Relaxed structures: AlN

In AlN, a fraction x of the Al atoms was replaced by In. Every composition used one cell of 8 atoms with 4 of these sites, and the atoms and the lattice relaxed.

AlN (F-43m), relaxed in optB88-vdW (SIESTA):
{"group": "F-43m", "cell": {"a": 4.416}, "sites": [["Al", "4a", 0, 0, 0], ["N", "4c", 0.25, 0.25, 0.25]]}

Al3InN4 (P-43m), relaxed in r2SCAN (VASP):
{"group": "P-43m", "cell": {"a": 4.522}, "sites": [["Al", "3c", 0, 0.5, 0.5], ["In", "1a", 0, 0, 0], ["N", "4e", 0.2696, 0.2696, 0.2696]]}

Al3InN4 (P-43m), relaxed in SCAN+rVV10 (VASP):
{"group": "P-43m", "cell": {"a": 4.512}, "sites": [["Al", "3c", 0, 0.5, 0.5], ["In", "1a", 0, 0, 0], ["N", "4e", 0.2696, 0.2696, 0.2696]]}

AlInN2 (P-4m2), relaxed in r2SCAN (VASP):
{"group": "P-4m2", "cell": {"a": 3.292, "c": 4.721}, "sites": [["Al", "1c", 0.5, 0.5, 0.5], ["In", "1a", 0, 0, 0], ["N", "2g", 0, 0.5, 0.2912]]}

AlInN2 (P-4m2), relaxed in LDA (Quantum ESPRESSO):
{"group": "P-4m2", "cell": {"a": 3.262, "c": 4.658}, "sites": [["Al", "1c", 0.5, 0.5, 0.5], ["In", "1a", 0, 0, 0], ["N", "2g", 0, 0.5, 0.2901]]}

AlInN2 (P-4m2), relaxed in SCAN+rVV10 (VASP):
{"group": "P-4m2", "cell": {"a": 3.282, "c": 4.707}, "sites": [["Al", "1c", 0.5, 0.5, 0.5], ["In", "1a", 0, 0, 0], ["N", "2g", 0, 0.5, 0.2909]]}

AlInN2 (P-4m2), relaxed in optB88-vdW (SIESTA):
{"group": "P-4m2", "cell": {"a": 3.332, "c": 4.779}, "sites": [["Al", "1c", 0.5, 0.5, 0.5], ["In", "1a", 0, 0, 0], ["N", "2g", 0, 0.5, 0.2915]]}

AlIn3N4 (P-43m), relaxed in r2SCAN (VASP):
{"group": "P-43m", "cell": {"a": 4.837}, "sites": [["Al", "1b", 0.5, 0.5, 0.5], ["In", "3d", 0, 0, 0.5], ["N", "4e", 0.2713, 0.2713, 0.7287]]}

AlIn3N4 (P-43m), relaxed in SCAN+rVV10 (VASP):
{"group": "P-43m", "cell": {"a": 4.822}, "sites": [["Al", "1b", 0.5, 0.5, 0.5], ["In", "3d", 0, 0, 0.5], ["N", "4e", 0.2711, 0.2711, 0.7289]]}

InN (F-43m), relaxed in optB88-vdW (SIESTA):
{"group": "F-43m", "cell": {"a": 5.084}, "sites": [["In", "4a", 0, 0, 0], ["N", "4c", 0.25, 0.25, 0.25]]}
